Computed properties of CaLaFe4Pb4 (P4/mmm)

This crystal was derived from CaLaCo4Ge4 (P4/mmm; itself a constructed crystal) by replacing Co by Ru, then replacing Ru by Fe, then replacing Ge by Pb.

Method
The geometry is from r2SCAN (our DFT code, 500 eV cutoff) under symmetry constraints. Values from the hybrid HSE06 (our DFT code) and PBEsol (our DFT code) follow a separate relaxation.

Computing times, on virtual CPUs of a shared AMD EPYC server
Method | k-points | One run
r2SCAN (our DFT code) | 9×9×4 | 1.7 min on 2 CPUs
PBEsol (our DFT code) | 9×9×4 | 1.9 min on 1 CPU
MS-PBEl (VASP) | 9×9×4 | not given
r2SCAN (our DFT code, second run) | 9×9×4 | 72 s on 2 CPUs
HSE06 (our DFT code) | 9×9×4 | 84 s on 16 CPUs
PBEsol+DMFT (w2dynamics) | 8×8×4 | not given
One run is the wall time to compute the 10-atom cell from scratch, at fixed geometry with those k-points, plus any analysis of its bands, orbitals and charges, which differs between methods. DMFT's k-points and times are for primitive cells, which can have fewer atoms, and one run covers its bands and all the iterations of its loop.

A machine-learned potential finds that this structure, once disturbed, distorts and gains at least 91 meV per atom. r2SCAN tends to overstate a metal's moments. HSE06 tends to make a metal's bands too wide and its moments too large, so a GGA is often nearer to measurement. The density of states is a broadened average over interpolated bands, and can be 20% or more from the value at the Fermi level itself. Bulk CaLaFe4Pb4 was computed with parallel spins. At its relaxed geometry under PBEsol, the lower of two antiparallel starts ends within 15 meV per magnetic atom, so the true order is left open.

Structure
The crystal is tetragonal (P4/mmm). Its primitive cell in extended XYZ format, in Å:
10
Lattice="4.3042 0 0 0 4.3042 0 0 0 12.5849" pbc="T T T"
Ca 0 0 0
Fe 0 2.152 3.141
Fe 0 2.152 9.444
Fe 2.152 0 3.141
Fe 2.152 0 9.444
Pb 0 0 4.772
Pb 0 0 7.813
Pb 2.152 2.152 1.516
Pb 2.152 2.152 11.069
La 2.152 2.152 6.292

Stability
At 0 K, r2SCAN finds a vibration that is very soft or unstable. In r2SCAN it is unstable against its elements.

Properties
Property | r2SCAN | HSE06 | PBEsol
Formation energy (eV/atom) | 0.086 | 0.002 | 0.188
Spin moment per atom (μB) | 1.17 | 1.25 | 1.00
Volume per atom (Å³) | 23.31 | 24.53 | 22.02
Density of states at E_F (states/eV per atom) | 0.67 | 0.36 | 0.76
Highest phonon at Γ (cm⁻¹) | n/a | n/a | 206

It has no band gap in r2SCAN, and the states at the Fermi level are mainly Fe d. It has none in HSE06 either. Dynamical mean-field theory (PBEsol+DMFT in w2dynamics; U = 6.6 eV and J = 0.82 eV on Fe d; no 4f states) describes the paramagnet at 600 K. Such results depend on U and J. The paramagnet is a metal whose carriers scatter strongly off the large moments of Fe, so no mass enhancement is given. It has unscreened d moments of up to 2.5 μB.